Relaxed surfaces of LiNaHgO2 (Cccm)

Miller indices refer to the conventional cell with roughly a = 5.6 Å, b = 11.4 Å, c = 5.3 Å. A slab's termination, or an adsorbate's site, needn't be the most stable one. Unless it was free, the lattice is the bulk crystal's, which may come from another functional.

A (111) slab (6 Hg, 6 Li, 6 Na and 12 O atoms), relaxed in r2SCAN:
30
Lattice="6.3068 0 0 2.4178 7.3803 0 0 0 24.0038" pbc="T T F"
Na 5.233 1.276 7.318
O 6.597 3.087 7.654
Li 6.554 5.016 7.721
O 7.697 6.504 7.909
Hg 1.977 2.355 8.343
Hg 3.243 6.057 8.361
O 5.096 5.595 8.843
O 3.679 1.634 9.025
Na 5.078 3.35 9.266
Li 6.369 7.093 9.267
Li 3.904 1.701 11.08
Na 5.133 5.391 11.096
O 6.58 7.126 11.253
O 5.186 3.166 11.529
Hg 7.042 2.72 12.002
Hg 8.251 6.41 12.002
O 2.592 2.274 12.475
O 3.616 5.695 12.751
Na 2.645 0.049 12.908
Li 3.874 3.739 12.923
Na 2.7 2.09 14.738
Li 3.827 5.728 14.737
O 4.099 3.806 14.979
O 5.1 7.225 15.161
Hg 6.953 6.763 15.643
Hg 5.801 3.085 15.661
O 2.499 6.316 16.095
Li 1.224 0.424 16.283
O 1.181 2.353 16.35
Na 2.545 4.165 16.686

A (101) slab (12 Hg, 12 Li, 12 Na and 24 O atoms), relaxed in r2SCAN:
60
Lattice="7.7663 0 0 0 11.3405 0 0 0 24.8156" pbc="T T F"
Na 0.922 5.762 7.423
Na 4.805 11.248 7.423
O 3.079 6.512 7.51
O 6.962 10.498 7.51
Hg 2.922 8.471 7.631
Hg 6.806 8.54 7.631
Li 4.889 5.937 7.785
O 6.648 6.586 7.773
O 2.765 10.424 7.773
Li 1.005 11.073 7.785
O 1.094 0.865 9.377
O 4.977 4.805 9.377
Na 6.728 0.056 9.531
Hg 0.935 2.822 9.487
Hg 4.818 2.848 9.487
Na 2.845 5.614 9.531
Li 6.802 5.672 9.509
Li 2.918 11.338 9.509
O 4.664 0.891 9.571
O 0.781 4.78 9.571
O 6.903 6.544 11.307
O 3.02 10.466 11.307
Li 0.913 5.677 11.436
Na 4.802 5.704 11.44
Hg 2.863 8.509 11.442
Hg 6.746 8.502 11.442
Na 0.919 11.306 11.44
Li 4.797 11.334 11.436
O 2.702 6.553 11.595
O 6.586 10.457 11.595
O 4.933 0.883 13.22
O 1.05 4.787 13.22
Na 2.833 0.034 13.375
Li 6.722 0.007 13.379
Hg 0.889 2.831 13.373
Hg 4.772 2.839 13.373
Na 6.717 5.636 13.375
Li 2.838 5.664 13.379
O 0.732 0.874 13.509
O 4.615 4.796 13.509
O 2.971 6.561 15.245
O 6.854 10.45 15.245
Li 0.833 0.002 15.307
Na 0.907 5.726 15.284
Li 4.717 5.668 15.307
Hg 2.817 8.518 15.328
Hg 6.7 8.492 15.328
Na 4.79 11.285 15.284
O 6.541 6.535 15.439
O 2.658 10.476 15.439
Li 2.746 0.267 17.031
O 0.987 0.916 17.043
O 4.87 4.754 17.043
Li 6.63 5.403 17.031
Hg 4.713 2.8 17.184
Hg 0.829 2.87 17.184
O 4.556 0.842 17.306
O 0.673 4.828 17.306
Na 6.713 0.092 17.392
Na 2.83 5.578 17.392
